Relaxed crystal structures

V2InN (P63/mmc), relaxed in r2SCAN:
{"group": "P6_3/mmc", "cell": {"a": 3.102, "c": 13.081}, "sites": [["V", "4f", "1/3", "2/3", 0.5721], ["In", "2c", "1/3", "2/3", 0.25], ["N", "2a", 0, 0, 0]]}

V2InN (P63/mmc), relaxed in PBEsol:
{"group": "P6_3/mmc", "cell": {"a": 2.991, "c": 13.199}, "sites": [["V", "4f", "1/3", "2/3", 0.5755], ["In", "2c", "1/3", "2/3", 0.25], ["N", "2a", 0, 0, 0]]}

Ti2InN (P63/mmc), relaxed in PBEsol:
{"group": "P6_3/mmc", "cell": {"a": 3.052, "c": 13.889}, "sites": [["Ti", "4f", "1/3", "2/3", 0.5793], ["In", "2c", "1/3", "2/3", 0.25], ["N", "2a", 0, 0, 0]]}
